Relaxed surfaces of Cu3Ir4O12 (Im-3)

Miller indices refer to the conventional cell with roughly a = 7.5 Å. A slab's termination, or an adsorbate's site, needn't be the most stable one. Unless it was free, the lattice is the bulk crystal's, which may come from another functional.

A (310) slab (12 Cu, 16 Ir and 48 O atoms, net moment 4.2 μB), relaxed in RPBE with the first 29 atoms held:
76
Lattice="7.4987 0 0 -3.7494 11.8565 0 0 0 23.7021" pbc="T T F"
O -2.413 10.227 10.099
O 2.413 10.227 10.099
O 3.749 7.682 10.316
O 1.403 3.639 10.376
O 6.096 3.639 10.376
O 0 11.579 10.479
Ir 1.875 0 11.139
Ir 5.624 0 11.139
Cu 0 5.928 11.139
Cu 3.749 5.928 11.139
O 0 0.277 11.8
O -1.403 8.218 11.903
O 1.403 8.218 11.903
O 3.749 4.175 11.963
O 2.413 1.629 12.18
O 5.085 1.629 12.18
Ir 1.875 3.557 12.325
Ir 5.624 3.557 12.325
Cu 0 9.485 12.325
O -1.336 5.485 12.471
O 1.336 5.485 12.471
O 0 2.939 12.687
O -1.403 10.753 12.748
O 1.403 10.753 12.748
O 3.749 6.837 12.851
Cu 0 1.186 13.511
Cu 3.749 1.186 13.511
Ir -1.875 7.114 13.511
Ir 1.875 7.114 13.511
O 0 1.737 7.145
O 2.345 5.849 7.279
O 5.154 5.849 7.279
O -2.363 11.3 7.489
O 2.363 11.3 7.489
Cu 3.749 7.091 7.648
Ir 1.795 1.253 7.719
Ir 5.704 1.253 7.719
O 3.749 0.562 7.758
O 2.328 3.082 7.775
O 5.17 3.082 7.775
O 0 4.494 8.103
O -2.372 8.335 8.102
O 2.372 8.335 8.102
Ir 1.872 4.74 8.684
Ir 5.627 4.74 8.684
Cu 0 10.707 8.668
Cu 3.749 10.673 8.657
O 3.749 4.919 9.434
O 0 8.919 9.415
O 1.419 1.22 9.638
O 6.08 1.22 9.638
O -1.388 6.33 9.861
O 1.388 6.33 9.861
Ir -1.877 8.293 9.913
Ir 1.877 8.293 9.913
Cu 0 2.424 10.045
O 0 7.203 14.25
O 2.299 3.453 14.322
O 5.2 3.453 14.322
O 3.749 11.285 14.275
Ir -1.865 11.088 14.718
Ir 1.865 11.088 14.718
Cu 3.749 4.757 14.753
O -2.077 8.839 14.918
O 2.077 8.839 14.918
O 2.488 6.221 15.132
O 5.011 6.221 15.132
O 0 1.998 15.193
Cu 0 8.784 15.237
O 0 10.665 15.306
Cu 3.749 7.776 15.442
Ir 1.979 1.752 15.474
Ir 5.52 1.752 15.474
O 3.749 1.917 16.108
O 1.614 0.106 16.418
O 5.885 0.106 16.418

A (310) slab (12 Cu, 16 Ir and 48 O atoms, net moment 4.3 μB), relaxed in RPBE with the first 52 atoms held:
76
Lattice="7.4987 0 0 -3.7494 11.8565 0 0 0 23.7021" pbc="T T F"
O 0 1.737 5.895
O 2.345 5.849 6.029
O 5.154 5.849 6.029
O -2.363 11.3 6.239
O 2.363 11.3 6.239
Cu 3.749 7.091 6.398
O 3.749 0.562 6.508
Ir 1.795 1.253 6.469
Ir 5.704 1.253 6.469
O 2.328 3.082 6.525
O 5.17 3.082 6.525
O 0 4.494 6.853
O -2.372 8.335 6.852
O 2.372 8.335 6.852
Ir 1.872 4.74 7.434
Ir 5.627 4.74 7.434
Cu 0 10.707 7.418
Cu 3.749 10.673 7.407
O 3.749 4.919 8.184
O 0 8.919 8.165
O 1.419 1.22 8.388
O 6.08 1.22 8.388
O -1.388 6.33 8.611
O 1.388 6.33 8.611
Ir -1.877 8.293 8.663
Ir 1.877 8.293 8.663
Cu 0 2.424 8.795
O -2.413 10.227 8.849
O 2.413 10.227 8.849
O 1.403 3.639 9.126
O 6.096 3.639 9.126
O 3.749 7.682 9.066
O 0 11.579 9.229
Ir 1.875 0 9.889
Ir 5.624 0 9.889
Cu 0 5.928 9.889
Cu 3.749 5.928 9.889
O 0 0.277 10.55
O 3.749 4.175 10.713
O -1.403 8.218 10.653
O 1.403 8.218 10.653
O 2.413 1.629 10.93
O 5.085 1.629 10.93
Ir 1.875 3.557 11.075
Ir 5.624 3.557 11.075
Cu 0 9.485 11.075
O -1.336 5.485 11.221
O 1.336 5.485 11.221
O 0 2.939 11.437
O -1.403 10.753 11.498
O 1.403 10.753 11.498
O 3.749 6.837 11.601
Cu 0 1.18 12.198
Cu 3.749 1.254 12.313
Ir -1.857 7.094 12.262
Ir 1.857 7.094 12.262
O 0 7.178 13.016
O 3.749 11.29 13.005
O 2.299 3.45 13.073
O 5.199 3.45 13.073
Cu 3.749 4.753 13.505
Ir -1.868 11.08 13.462
Ir 1.868 11.08 13.462
O -2.075 8.829 13.664
O 2.075 8.829 13.664
O 0 1.975 13.898
O 2.484 6.21 13.884
O 5.015 6.21 13.884
Cu 0 8.775 13.986
O 0 10.656 14.046
Ir 1.979 1.742 14.216
Ir 5.52 1.742 14.216
Cu 3.749 7.767 14.179
O 3.749 1.914 14.87
O 1.608 0.098 15.16
O 5.89 0.098 15.16

A (310) slab (12 Cu, 16 Ir and 48 O atoms, net moment 4.4 μB), relaxed in RPBE with the first 43 atoms held:
76
Lattice="7.4987 0 0 -3.7494 11.8565 0 0 0 23.7021" pbc="T T F"
O 1.614 0.106 6.034
O 5.885 0.106 6.034
O 3.749 1.917 6.344
Ir 1.979 1.752 6.978
Ir 5.52 1.752 6.978
Cu 3.749 7.776 7.01
O 0 10.665 7.147
Cu 0 8.784 7.215
O 0 1.998 7.259
O 2.488 6.221 7.32
O 5.011 6.221 7.32
O -2.077 8.839 7.534
O 2.077 8.839 7.534
Cu 3.749 4.757 7.699
Ir -1.865 11.088 7.734
Ir 1.865 11.088 7.734
O 2.299 3.453 8.13
O 5.2 3.453 8.13
O 0 7.203 8.202
O 3.749 11.285 8.177
Cu 0 1.186 8.941
Cu 3.749 1.186 8.941
Ir -1.875 7.114 8.941
Ir 1.875 7.114 8.941
O 3.749 6.837 9.601
O -1.403 10.753 9.704
O 1.403 10.753 9.704
O 0 2.939 9.765
O -1.336 5.485 9.982
O 1.336 5.485 9.982
Ir 1.875 3.557 10.127
Ir 5.624 3.557 10.127
Cu 0 9.485 10.127
O 2.413 1.629 10.272
O 5.085 1.629 10.272
O 3.749 4.175 10.489
O -1.403 8.218 10.55
O 1.403 8.218 10.55
O 0 0.277 10.653
Ir 1.875 0 11.313
Ir 5.624 0 11.313
Cu 0 5.928 11.313
Cu 3.749 5.928 11.313
O 3.749 7.753 12.018
O 0 11.666 11.996
O 1.364 3.746 12.067
O 6.135 3.746 12.067
Cu 0 2.479 12.404
Ir -1.89 8.32 12.536
Ir 1.89 8.32 12.536
O -2.382 10.295 12.461
O 2.382 10.295 12.461
O -1.386 6.373 12.596
O 1.386 6.373 12.596
O 1.42 1.26 12.799
O 6.079 1.26 12.799
O 3.749 4.983 13.024
O 0 8.946 13.042
Ir 1.867 4.791 13.775
Ir 5.632 4.791 13.775
Cu 0 10.735 13.779
Cu 3.749 10.714 13.871
O -2.405 8.376 14.341
O 2.405 8.376 14.341
O 0 4.564 14.372
O 2.336 3.127 14.649
O 5.163 3.127 14.649
O 3.749 0.598 14.684
Ir 1.799 1.298 14.72
Ir 5.699 1.298 14.72
Cu 3.749 7.118 14.817
O -2.376 11.37 15.034
O 2.376 11.37 15.034
O 2.341 5.888 15.19
O 5.157 5.888 15.19
O 0 1.824 15.263

A (310) slab with H added as an adsorbate (12 Cu, 1 H, 16 Ir and 48 O atoms, net moment 2.9 μB), relaxed in RPBE with the first 43 atoms held:
77
Lattice="7.4987 0 0 -3.7494 11.8565 0 0 0 23.7021" pbc="T T F"
O 1.614 0.106 6.034
O 5.885 0.106 6.034
O 3.749 1.917 6.344
Ir 1.979 1.752 6.978
Ir 5.52 1.752 6.978
Cu 3.749 7.776 7.01
O 0 10.665 7.147
Cu 0 8.784 7.215
O 0 1.998 7.259
O 2.488 6.221 7.32
O 5.011 6.221 7.32
O -2.077 8.839 7.534
O 2.077 8.839 7.534
Cu 3.749 4.757 7.699
Ir -1.865 11.088 7.734
Ir 1.865 11.088 7.734
O 2.299 3.453 8.13
O 5.2 3.453 8.13
O 0 7.203 8.202
O 3.749 11.285 8.177
Cu 0 1.186 8.941
Cu 3.749 1.186 8.941
Ir -1.875 7.114 8.941
Ir 1.875 7.114 8.941
O 3.749 6.837 9.601
O -1.403 10.753 9.704
O 1.403 10.753 9.704
O 0 2.939 9.765
O -1.336 5.485 9.982
O 1.336 5.485 9.982
Ir 1.875 3.557 10.127
Ir 5.624 3.557 10.127
Cu 0 9.485 10.127
O 2.413 1.629 10.272
O 5.085 1.629 10.272
O 3.749 4.175 10.489
O -1.403 8.218 10.55
O 1.403 8.218 10.55
O 0 0.277 10.653
Ir 1.875 0 11.313
Ir 5.624 0 11.313
Cu 0 5.928 11.313
Cu 3.749 5.928 11.313
O 3.75 7.735 12.035
O 0 11.664 11.999
O 1.35 3.766 12.083
O 6.149 3.765 12.083
Cu 0 2.484 12.406
Ir -1.891 8.313 12.538
Ir 1.891 8.313 12.538
O -2.383 10.29 12.451
O 2.383 10.29 12.45
O -1.389 6.363 12.617
O 1.388 6.364 12.617
O 1.421 1.263 12.794
O 6.077 1.263 12.794
O 3.749 4.896 12.949
O 0 8.938 13.051
Ir 1.94 4.782 13.768
Ir 5.558 4.781 13.768
Cu -0.001 10.725 13.781
Cu 3.75 10.711 13.855
O -2.396 8.376 14.35
O 2.397 8.377 14.35
O 2.327 3.123 14.622
O 5.172 3.123 14.621
O 0 4.731 14.579
O 3.749 0.583 14.697
Ir 1.804 1.287 14.725
Ir 5.695 1.287 14.725
Cu 3.749 7.137 14.822
O -2.376 11.36 15.027
O 2.377 11.36 15.027
O 2.342 5.926 15.183
O 5.157 5.926 15.183
O 0 1.804 15.263
H 0 5.406 15.285

A (301) slab (15 Cu, 20 Ir and 60 O atoms, net moment 20.5 μB), relaxed in r2SCAN with the first 36 atoms held:
95
Lattice="7.3709 0 0 3.6854 11.6544 0 0 0 25.7388" pbc="T T F"
O 1.353 0.413 10.878
O 6.018 0.413 10.878
Ir 1.843 2.331 10.952
Ir 5.528 2.331 10.952
O 2.333 4.249 11.025
O 5.038 4.249 11.025
Cu 3.685 8.158 10.952
Cu 7.371 8.158 10.952
O 6.065 9.441 11.379
O 8.677 9.441 11.379
O 7.371 2.685 11.586
O 3.685 6.491 11.822
Cu 0 0 12.117
Ir 1.843 5.827 12.117
Ir 5.528 5.827 12.117
O 7.371 5.163 12.412
O 3.685 8.97 12.648
O 2.379 2.213 12.855
O 4.992 2.213 12.855
O 6.018 7.406 13.209
O 8.723 7.406 13.209
Cu 3.685 3.496 13.282
Cu 7.371 3.496 13.282
Ir 5.528 9.323 13.282
Ir 9.214 9.323 13.282
O 5.038 11.241 13.356
O 9.704 11.241 13.356
O 2.379 4.78 13.71
O 4.992 4.78 13.71
O 7.371 9.677 13.917
O 7.371 1.829 14.153
Ir 1.843 1.165 14.448
Ir 5.528 1.165 14.448
Cu 7.371 6.993 14.448
O 3.685 0.501 14.743
O 7.371 4.308 14.979
O 2.186 5.895 7.005
O 5.093 5.962 6.997
O 7.304 4.41 7.743
Ir 5.496 4.298 7.917
O 7.357 7.164 7.933
O 3.624 3.87 8.008
Ir 1.732 4.252 7.975
Cu 7.376 9.093 8.099
O 9.682 11.649 8.239
O 4.925 11.563 8.28
O 5.571 8.901 8.481
O 9.184 8.893 8.487
Cu 7.36 1.251 8.575
Ir 5.514 6.842 8.595
Ir 9.192 6.812 8.591
Cu 4.414 1.021 8.747
O 5.833 2.487 8.886
O 1.353 2.554 9.012
O 7.369 10.894 9.072
O 3.668 6.778 9.311
Ir 5.441 10.52 9.728
Cu 3.682 4.687 9.789
Ir 9.303 10.449 9.764
O 3.698 9.832 10.159
O 3.675 1.931 10.293
O 6.036 6.924 10.517
O 8.694 6.92 10.515
O 9.804 9.061 15.173
O 5.025 9.24 15.199
Cu 3.647 10.408 15.528
O 2.334 2.696 15.63
Ir 5.531 4.615 15.62
Cu 7.392 10.449 15.586
O 5.123 2.668 15.672
Ir 1.836 4.646 15.688
O 5.932 6.583 15.654
O 8.804 6.57 15.657
O 9.558 11.494 15.901
O 1.098 0.184 15.996
O 7.385 8.719 16.342
O 3.672 4.807 16.419
Ir 5.538 8.191 16.828
Cu 3.707 2.241 16.927
Ir 9.208 8.111 16.855
O 3.676 7.524 17.283
O 7.361 11.156 17.283
O 8.603 4.563 17.435
O 5.922 4.619 17.537
Cu 4.472 5.879 17.764
Ir 5.483 11.619 17.792
Ir 9.328 11.602 17.834
Cu 7.331 5.822 17.907
O 5.179 9.74 17.871
O 9.58 9.712 17.883
O 2.4 1.648 18.129
O 4.977 1.601 18.152
O 5.923 7.017 18.335
O 8.593 7.115 18.289
O 7.381 0.238 18.488

A (310) slab (15 Cu, 20 Ir and 60 O atoms, net moment 18.7 μB), relaxed in r2SCAN with the first 38 atoms held:
95
Lattice="7.3709 0 0 -3.6854 11.6544 0 0 0 25.8859" pbc="T T F"
Ir 1.843 0 11.069
Ir 5.528 0 11.069
Cu 0 5.827 11.069
Cu 3.685 5.827 11.069
O 0 0.295 11.733
O -1.353 8.084 11.822
O 1.353 8.084 11.822
O 3.685 4.131 11.881
O 2.379 1.593 12.117
O 4.992 1.593 12.117
Ir 1.843 3.496 12.235
Ir 5.528 3.496 12.235
Cu 0 9.323 12.235
O -1.306 5.399 12.353
O 1.306 5.399 12.353
O 0 2.862 12.589
O -1.353 10.563 12.648
O 1.353 10.563 12.648
O 3.685 6.697 12.736
Cu 0 1.165 13.4
Cu 3.685 1.165 13.4
Ir -1.843 6.993 13.4
Ir 1.843 6.993 13.4
O 0 7.288 14.064
O 2.333 3.423 14.153
O 5.038 3.423 14.153
O 3.685 11.124 14.212
O -2.379 8.586 14.448
O 2.379 8.586 14.448
Cu 3.685 4.662 14.566
Ir -1.843 10.489 14.566
Ir 1.843 10.489 14.566
O 2.379 0.738 14.683
O 4.992 0.738 14.683
O 0 9.854 14.92
O 2.333 5.901 14.979
O 5.038 5.901 14.979
O 0 2.036 15.067
O 0 1.819 7.241
O 2.339 5.771 7.233
O 5.032 5.771 7.233
O -2.344 11.146 7.478
O 2.344 11.146 7.478
Cu 3.685 6.984 7.631
Ir 1.781 1.282 7.742
Ir 5.59 1.282 7.742
O 3.685 0.58 7.769
O 2.348 3.08 7.754
O 5.023 3.08 7.754
O 0 4.496 8.065
O -2.379 8.224 8.082
O 2.379 8.224 8.082
Ir 1.84 4.702 8.647
Ir 5.531 4.702 8.647
Cu 3.685 10.543 8.603
Cu 0 10.551 8.633
O 3.685 4.935 9.394
O 0 8.816 9.392
O 1.386 1.245 9.622
O 5.985 1.245 9.622
O -1.354 6.265 9.788
O 1.354 6.265 9.788
Ir -1.862 8.179 9.862
Ir 1.862 8.179 9.862
O -2.361 10.121 9.927
O 2.361 10.121 9.927
Cu 0 2.436 10.001
O 1.323 3.675 10.325
O 6.047 3.675 10.325
O 3.685 7.586 10.356
O 0 11.418 10.378
Ir 1.864 2.31 15.733
Ir 5.507 2.31 15.733
Cu 0 8.151 15.664
Cu 3.685 8.22 15.786
O 0 6.432 16.391
O 3.685 2.373 16.506
O -2.279 10.399 16.544
O 2.279 10.399 16.544
Cu 0 0.013 16.943
Ir -1.846 6.201 16.932
Ir 1.846 6.201 16.932
O 1.652 4.01 17.101
O 5.719 4.01 17.101
O 1.23 1.425 17.337
O 6.141 1.425 17.337
O 0 8.926 17.312
Cu 3.685 3.958 17.414
Cu 0 2.939 17.594
O 3.685 5.796 17.565
Ir -1.945 8.696 17.654
Ir 1.945 8.696 17.654
O 3.685 8.838 18.314
O -1.523 7.07 18.583
O 1.523 7.07 18.583

A (100) slab (9 Cu, 12 Ir and 36 O atoms, net moment 5.6 μB), relaxed in r2SCAN with the first 19 atoms held:
57
Lattice="7.3709 0 0 0 7.3709 0 0 0 24.0701" pbc="T T F"
O 1.353 3.685 10.845
O 6.018 3.685 10.845
O 0 1.306 10.892
O 0 6.065 10.892
Ir 1.843 1.843 11.382
Ir 5.528 1.843 11.382
Ir 1.843 5.528 11.382
Ir 5.528 5.528 11.382
O 2.333 0 11.918
O 5.038 0 11.918
O 3.685 2.379 11.872
O 3.685 4.992 11.872
Cu 3.685 0 13.225
O 1.306 2.333 13.225
O 6.065 2.333 13.225
Cu 0 3.685 13.225
Cu 3.685 3.685 13.225
O 1.306 5.038 13.225
O 6.065 5.038 13.225
O 2.145 0.003 7.122
O 5.221 0 7.123
O 3.699 2.292 7.234
O 3.667 5.083 7.231
Ir 1.935 1.768 7.78
Ir 5.435 1.816 7.776
Ir 1.931 5.557 7.774
Ir 5.431 5.605 7.781
O 1.387 3.69 8.08
O 5.98 3.683 8.079
O 0.031 1.348 8.227
O 7.335 6.023 8.229
Cu 7.37 3.686 9.447
Cu 7.37 0 9.544
O 5.205 1.049 9.568
O 2.629 1.573 9.593
O 4.731 5.792 9.59
O 2.162 6.322 9.568
Cu 3.684 7.37 9.623
O 2.249 0.003 14.446
O 5.135 7.37 14.438
O 3.693 2.314 14.488
O 3.69 5.06 14.485
Ir 5.501 1.818 15.107
Ir 1.874 1.87 15.06
Ir 1.871 5.508 15.06
Ir 5.498 5.551 15.107
O 7.357 1.476 15.788
O 1.58 3.689 15.784
O 5.833 3.685 15.77
O 7.353 5.897 15.794
Cu 0.795 0.002 16.683
O 4.909 1.333 16.804
Cu 0.017 3.69 16.766
O 4.907 6.038 16.804
Cu 3.645 0.001 16.863
O 2.243 1.261 16.895
O 2.243 6.113 16.893

A (110) slab (6 Cu, 8 Ir and 24 O atoms, net moment 7.9 μB), relaxed in r2SCAN with the first 15 atoms held:
38
Lattice="6.3834 0 0 -2.1278 6.0183 0 0 0 24.0181" pbc="T T F"
Ir 1.064 1.505 10.69
Cu 4.256 1.505 10.69
O 1.535 3.428 10.657
Cu 0 4.514 10.69
Ir 3.192 4.514 10.69
O -1.535 5.599 10.722
O -0.593 2.019 11.646
O 2.155 5.904 11.646
O 2.101 1.371 12.372
O 3.663 3.58 12.372
O -0.027 4.533 12.57
Ir 3.192 0 13.296
Ir -1.064 3.009 13.296
Cu 2.128 3.009 13.296
O 4.282 1.486 14.022
O 1.633 0.453 7.129
O 4.373 4.328 7.129
O 4.216 1.533 7.407
Cu -2.072 5.979 7.992
Ir 3.131 0.099 8.112
Ir 5.206 3.033 8.112
O 0.091 4.45 8.797
O 0.077 1.638 8.934
O 2.737 5.4 8.934
O 2.743 0.909 9.822
O 4.313 3.129 9.822
O 0.609 2.365 14.135
O 2.229 4.656 14.135
O 2.101 0.133 15.004
O 4.831 3.993 15.004
Ir 0.978 1.583 15.854
Cu -0.004 4.516 15.945
Ir 3.089 4.569 15.854
Cu 4.222 1.528 15.974
O 5.76 0.441 16.144
O 2.695 2.608 16.106
O 0.011 2.878 16.802
O 1.546 5.049 16.802

A (211) slab (12 Cu, 16 Ir and 48 O atoms, net moment 12 μB), relaxed in r2SCAN with the first 31 atoms held:
76
Lattice="6.3834 0 0 0 10.424 0 0 0 27.0419" pbc="T T F"
O 3.663 7.851 11.159
O 5.791 6.136 11.311
O 0.593 3.562 11.731
O 6.357 0.924 12.112
Cu 2.128 2.606 12.245
Ir 5.319 2.606 12.245
Cu 2.128 7.818 12.245
Ir 5.319 7.818 12.245
O 2.155 9.698 12.226
O 2.101 5.938 12.264
O 4.282 4.288 12.378
O 3.663 1.65 12.759
O 4.848 9.5 13.178
O 0.593 7.785 13.33
O 4.282 6.862 13.635
Cu 0 0 13.749
Ir 3.192 0 13.749
Ir 3.192 5.212 13.749
O 2.101 3.562 13.864
O 5.791 2.639 14.169
O 1.535 0.924 14.321
O 2.72 8.774 14.74
O 2.101 6.136 15.121
O 4.282 4.486 15.235
O 4.229 0.726 15.273
Ir 1.064 2.606 15.254
Cu 4.256 2.606 15.254
Ir 1.064 7.818 15.254
Cu 4.256 7.818 15.254
O 0.027 9.5 15.387
O 5.791 6.862 15.768
O 0.396 10.319 6.985
Cu 1.951 0.415 7.817
Ir 5.296 10.274 8.003
O 3.721 0.929 8.21
O 1.582 2.403 8.216
O 4.607 8.561 8.29
Cu 0.038 2.663 9.23
O 0.128 4.49 9.215
O 4.288 6.264 9.159
Cu 6.099 7.577 9.187
Ir 3.163 2.545 9.332
Ir 3.092 7.762 9.314
O 2.033 9.444 9.268
O 6.201 0.8 9.414
O 1.42 6.784 9.566
O 2.724 4.326 10.058
O 4.863 2.719 10.31
O 2.28 1.509 10.703
Ir 1.057 5.178 10.695
Cu 4.276 5.224 10.7
Ir 1.029 10.382 10.722
O 6.206 8.813 10.785
O 2.756 2.771 16.309
O 0.63 4.223 16.331
O 0.104 1.614 16.694
Cu 2.21 5.178 16.721
Ir 5.34 5.205 16.784
O 4.155 8.828 16.846
Ir 5.336 10.409 16.801
O 3.673 6.275 17.053
O 1.512 7.836 17.2
O 4.925 3.501 17.808
O 4.225 0.869 18.13
Ir 3.207 2.457 18.164
O 0.033 9.775 18.154
Cu 0.126 2.57 18.341
Ir 3.275 7.732 18.27
Cu 6.33 7.965 18.293
O 2.556 4.342 18.441
O 6.148 6.038 18.41
O 1.689 1.726 18.864
O 4.755 8.038 19.29
Ir 1.133 5.202 19.404
O 2.211 6.785 19.523
O 0.281 3.645 19.817

A (100) slab (9 Cu, 12 Ir and 36 O atoms, net moment 13.7 μB), relaxed in r2SCAN:
57
Lattice="7.3709 0 0 0 7.3709 0 0 0 25.3763" pbc="T T F"
O 6.603 3.685 6.245
O 7.298 1.229 7.28
O 7.298 6.142 7.28
Ir 5.97 2.399 7.526
Ir 5.97 4.972 7.526
O 4.541 3.685 7.57
Cu 0.982 0 8.28
Cu 3.781 0 8.971
O 2.342 1.235 9.016
O 5.12 1.387 8.993
O 5.12 5.984 8.993
O 2.342 6.135 9.016
Cu 0.154 3.685 9.071
O 1.614 3.685 10.183
O 0.093 1.324 10.349
O 0.093 6.047 10.349
O 6.126 3.685 10.371
Ir 1.922 1.816 10.822
Ir 1.922 5.555 10.822
Ir 5.66 1.82 10.852
Ir 5.66 5.551 10.852
O 3.793 2.34 11.335
O 3.793 5.031 11.335
O 2.333 0 11.438
O 5.137 0 11.369
Cu 3.766 0 12.688
O 6.192 2.327 12.688
O 1.434 2.387 12.688
Cu 0.112 3.685 12.688
Cu 3.771 3.685 12.688
O 1.434 4.984 12.688
O 6.192 5.044 12.688
O 2.333 0 13.938
O 5.137 0 14.007
O 3.793 2.34 14.041
O 3.793 5.031 14.041
Ir 5.66 1.82 14.524
Ir 5.66 5.551 14.524
Ir 1.922 1.816 14.554
Ir 1.922 5.555 14.554
O 0.093 1.324 15.028
O 6.126 3.685 15.005
O 0.093 6.047 15.028
O 1.614 3.685 15.193
Cu 0.154 3.685 16.305
Cu 3.781 0 16.405
O 2.342 1.235 16.36
O 5.12 1.387 16.383
O 5.12 5.984 16.383
O 2.342 6.135 16.36
Cu 0.982 0 17.097
O 4.541 3.685 17.807
Ir 5.97 2.399 17.85
Ir 5.97 4.972 17.85
O 7.298 1.229 18.096
O 7.298 6.142 18.096
O 6.603 3.685 19.132

A (310) slab with OH added as an adsorbate (12 Cu, 1 H, 16 Ir and 49 O atoms, net moment 3.6 μB), relaxed in RPBE with the first 43 atoms held:
78
Lattice="7.4987 0 0 -3.7494 11.8565 0 0 0 23.7021" pbc="T T F"
O 1.614 0.106 6.034
O 5.885 0.106 6.034
O 3.749 1.917 6.344
Ir 1.979 1.752 6.978
Ir 5.52 1.752 6.978
Cu 3.749 7.776 7.01
O 0 10.665 7.147
Cu 0 8.784 7.215
O 0 1.998 7.259
O 2.488 6.221 7.32
O 5.011 6.221 7.32
O -2.077 8.839 7.534
O 2.077 8.839 7.534
Cu 3.749 4.757 7.699
Ir -1.865 11.088 7.734
Ir 1.865 11.088 7.734
O 2.299 3.453 8.13
O 5.2 3.453 8.13
O 0 7.203 8.202
O 3.749 11.285 8.177
Cu 0 1.186 8.941
Cu 3.749 1.186 8.941
Ir -1.875 7.114 8.941
Ir 1.875 7.114 8.941
O 3.749 6.837 9.601
O -1.403 10.753 9.704
O 1.403 10.753 9.704
O 0 2.939 9.765
O -1.336 5.485 9.982
O 1.336 5.485 9.982
Ir 1.875 3.557 10.127
Ir 5.624 3.557 10.127
Cu 0 9.485 10.127
O 2.413 1.629 10.272
O 5.085 1.629 10.272
O 3.749 4.175 10.489
O -1.403 8.218 10.55
O 1.403 8.218 10.55
O 0 0.277 10.653
Ir 1.875 0 11.313
Ir 5.624 0 11.313
Cu 0 5.928 11.313
Cu 3.749 5.928 11.313
O 3.754 7.742 12.02
O 0.005 11.649 11.983
O 1.311 3.734 12.06
O 6.096 3.689 12.064
Cu -0.03 2.434 12.431
O 2.41 10.262 12.403
Ir -1.882 8.317 12.541
Ir 1.892 8.311 12.529
O -2.38 10.291 12.457
O -1.412 6.358 12.569
O 1.375 6.364 12.601
O 1.454 1.274 12.801
O 6.142 1.146 12.875
O 3.73 4.956 13.005
O 0.009 8.943 13.041
Ir 5.617 4.758 13.737
Ir 1.851 4.775 13.765
Cu 0.04 10.736 13.772
Cu 3.732 10.73 13.841
O -2.398 8.359 14.342
O 2.403 8.358 14.336
O -0.02 4.554 14.357
O 2.31 3.12 14.64
O 5.176 3.096 14.585
O 3.688 0.58 14.668
Ir 1.796 1.277 14.72
Cu 3.745 7.099 14.801
Ir 5.67 1.288 14.906
O 2.268 11.324 14.926
O -2.415 11.351 15.017
O 2.331 5.874 15.178
O 5.142 5.865 15.153
O 0.029 1.803 15.338
O 5.282 1.419 16.796
H 6.108 1.701 17.237

A (310) slab with O added as an adsorbate (12 Cu, 16 Ir and 49 O atoms, net moment 4.5 μB), relaxed in RPBE with the first 43 atoms held:
77
Lattice="7.4987 0 0 -3.7494 11.8565 0 0 0 23.7021" pbc="T T F"
O 1.614 0.106 6.034
O 5.885 0.106 6.034
O 3.749 1.917 6.344
Ir 1.979 1.752 6.978
Ir 5.52 1.752 6.978
Cu 3.749 7.776 7.01
O 0 10.665 7.147
Cu 0 8.784 7.215
O 0 1.998 7.259
O 2.488 6.221 7.32
O 5.011 6.221 7.32
O -2.077 8.839 7.534
O 2.077 8.839 7.534
Cu 3.749 4.757 7.699
Ir -1.865 11.088 7.734
Ir 1.865 11.088 7.734
O 2.299 3.453 8.13
O 5.2 3.453 8.13
O 0 7.203 8.202
O 3.749 11.285 8.177
Cu 0 1.186 8.941
Cu 3.749 1.186 8.941
Ir -1.875 7.114 8.941
Ir 1.875 7.114 8.941
O 3.749 6.837 9.601
O -1.403 10.753 9.704
O 1.403 10.753 9.704
O 0 2.939 9.765
O -1.336 5.485 9.982
O 1.336 5.485 9.982
Ir 1.875 3.557 10.127
Ir 5.624 3.557 10.127
Cu 0 9.485 10.127
O 2.413 1.629 10.272
O 5.085 1.629 10.272
O 3.749 4.175 10.489
O -1.403 8.218 10.55
O 1.403 8.218 10.55
O 0 0.277 10.653
Ir 1.875 0 11.313
Ir 5.624 0 11.313
Cu 0 5.928 11.313
Cu 3.749 5.928 11.313
O 3.766 7.752 12.011
O 0.004 11.634 11.987
O 1.301 3.721 12.071
O 6.088 3.694 12.071
Cu -0.064 2.424 12.437
O 2.444 10.247 12.353
Ir -1.878 8.319 12.546
Ir 1.901 8.309 12.525
O -2.35 10.313 12.512
O -1.406 6.378 12.569
O 1.389 6.364 12.592
O 6.075 1.146 12.831
O 1.435 1.259 12.783
O 3.725 4.976 13.006
O 0.029 8.944 13.041
Ir 5.625 4.75 13.739
Ir 1.844 4.769 13.765
Cu 0.124 10.739 13.804
Cu 3.713 10.75 13.834
O -2.397 8.354 14.348
O 2.419 8.353 14.331
O -0.033 4.63 14.363
O 5.02 3.075 14.54
O 3.673 0.597 14.734
Ir 1.797 1.271 14.702
O 2.3 3.12 14.651
Cu 3.754 7.083 14.806
O 2.172 11.32 14.791
O -0.059 1.968 14.987
Ir 5.624 1.314 15.051
O -2.55 11.427 15.112
O 5.136 5.83 15.174
O 2.337 5.862 15.187
O 5.432 1.385 16.775
